Relaxed surfaces of YRhSb (Pnma)

Miller indices refer to the conventional cell with roughly a = 7.2 Å, b = 4.5 Å, c = 7.8 Å. A slab's termination, or an adsorbate's site, needn't be the most stable one. Unless it was free, the lattice is the bulk crystal's, which may come from another functional.

A (101) slab (8 Rh, 8 Sb and 8 Y atoms), relaxed in r2SCAN with the first 12 atoms held:
24
Lattice="4.5309 0 0 0 10.616 0 0 0 23.8337" pbc="T T F"
Sb 1.133 1.931 9.817
Rh 3.398 7.183 9.861
Rh 3.398 0.922 10.735
Y 3.398 4.005 10.801
Sb 1.133 6.182 10.787
Y 1.133 9.4 10.896
Y 3.398 6.982 12.938
Y 1.133 1.761 13.033
Sb 3.398 10.201 13.047
Rh 1.133 4.844 13.099
Sb 3.398 3.835 14.016
Rh 1.133 9.199 13.973
Sb 3.398 5.159 7.661
Y 3.398 1.972 7.794
Y 1.133 7.278 7.854
Rh 1.133 10.573 8.241
Sb 3.398 9.358 8.255
Rh 1.133 4.305 8.702
Rh 3.398 1.461 15.132
Rh 3.398 5.81 15.592
Sb 1.133 7.024 15.578
Y 1.133 3.794 16.04
Y 3.398 9.105 15.98
Sb 1.133 0.607 16.173

A (201) slab (16 Rh, 16 Sb and 16 Y atoms), relaxed in r2SCAN:
48
Lattice="4.5309 0 0 0 17.2148 0 0 0 28.1516" pbc="T T F"
Sb 3.398 0.816 7.997
Rh 1.133 2 8.45
Y 3.398 4.07 8.484
Y 3.398 12.215 8.617
Sb 1.133 14.158 8.695
Rh 3.398 15.467 8.861
Sb 3.398 7.17 9.16
Rh 1.133 5.896 9.829
Y 1.133 9.104 9.99
Y 1.133 17.036 10.115
Rh 3.398 2.051 10.503
Sb 1.133 3.396 10.594
Rh 1.133 12.038 10.564
Y 3.398 14.291 11.268
Sb 3.398 10.915 11.455
Rh 3.398 8.271 11.83
Y 3.398 5.05 11.868
Sb 3.398 0.106 12.432
Sb 1.133 7.051 12.435
Rh 1.133 16.048 13.063
Sb 1.133 13.389 13.242
Y 1.133 2.068 13.349
Y 1.133 10.076 13.43
Rh 3.398 12.156 13.916
Rh 1.133 5.059 14.236
Y 3.398 7.138 14.722
Y 3.398 15.147 14.803
Sb 3.398 3.826 14.91
Rh 3.398 1.167 15.089
Sb 3.398 10.163 15.716
Sb 1.133 17.109 15.72
Rh 1.133 8.943 16.322
Y 1.133 12.165 16.284
Sb 1.133 6.3 16.697
Y 1.133 2.924 16.884
Rh 3.398 5.177 17.587
Sb 3.398 13.819 17.558
Rh 1.133 15.163 17.649
Y 3.398 0.179 18.036
Y 3.398 8.11 18.161
Rh 3.398 11.319 18.322
Sb 1.133 10.045 18.992
Rh 1.133 1.748 19.29
Sb 3.398 3.056 19.457
Y 1.133 5 19.535
Y 1.133 13.145 19.668
Rh 3.398 15.214 19.701
Sb 1.133 16.399 20.155

A (210) slab (16 Rh, 16 Sb and 16 Y atoms), relaxed in r2SCAN with the first 20 atoms held:
48
Lattice="7.8241 0 0 0 11.5585 0 0 0 25.7668" pbc="T T F"
Y 1.581 1.379 10.723
Y 2.331 7.158 10.723
Rh 3.265 3.979 11.089
Rh 0.647 9.758 11.089
Rh 4.559 0.475 11.865
Rh 7.177 6.255 11.865
Y 6.243 3.075 12.231
Y 5.493 8.854 12.231
Sb 4.629 5.758 12.492
Sb 7.107 11.537 12.492
Sb 3.195 2.248 13.275
Sb 0.717 8.027 13.275
Y 1.581 4.931 13.536
Y 2.331 10.71 13.536
Rh 0.647 1.752 13.902
Rh 3.265 7.531 13.902
Rh 4.559 4.028 14.677
Rh 7.177 9.807 14.677
Y 5.493 0.848 15.043
Y 6.243 6.627 15.043
Sb 0.758 0.866 7.556
Sb 3.154 6.645 7.556
Y 2.24 3.627 8.072
Y 1.672 9.406 8.072
Rh 3.167 0.484 8.685
Rh 0.745 6.264 8.685
Rh 7.331 2.604 9.2
Rh 4.405 8.384 9.2
Y 5.546 5.439 9.367
Y 6.19 11.219 9.367
Sb 4.72 2.38 9.528
Sb 7.016 8.16 9.528
Sb 0.69 4.461 10.533
Sb 3.222 10.241 10.533
Sb 7.134 3.545 15.233
Sb 4.603 9.324 15.233
Sb 3.104 5.626 16.239
Sb 0.808 11.405 16.239
Y 2.278 2.567 16.4
Y 1.634 8.346 16.4
Rh 0.493 5.402 16.567
Rh 3.419 11.181 16.567
Rh 7.079 1.743 17.082
Rh 4.657 7.522 17.082
Y 5.584 4.38 17.694
Y 6.152 10.159 17.694
Sb 4.67 1.361 18.211
Sb 7.066 7.141 18.211

A (100) slab (8 Rh, 8 Sb and 8 Y atoms), relaxed in r2SCAN with the first 10 atoms held:
24
Lattice="4.5309 0 0 0 7.8241 0 0 0 29.5216" pbc="T T F"
Rh 3.398 0.647 12.565
Sb 1.133 7.107 12.57
Sb 3.398 3.195 13.364
Rh 1.133 4.559 13.37
Y 3.398 6.243 14.696
Y 1.133 1.581 14.825
Rh 3.398 3.265 16.152
Sb 1.133 4.629 16.158
Sb 3.398 0.717 16.952
Rh 1.133 7.177 16.957
Y 1.133 1.789 7.993
Sb 1.133 4.71 8.821
Rh 3.398 3.133 9.126
Sb 3.398 0.605 9.783
Rh 1.133 7.163 9.86
Y 3.398 5.456 10.977
Y 1.133 2.374 11.27
Y 3.398 5.45 18.252
Y 1.133 2.368 18.545
Rh 3.398 0.661 19.661
Sb 1.133 7.219 19.739
Rh 1.133 4.691 20.396
Sb 3.398 3.114 20.7
Y 3.398 6.035 21.529
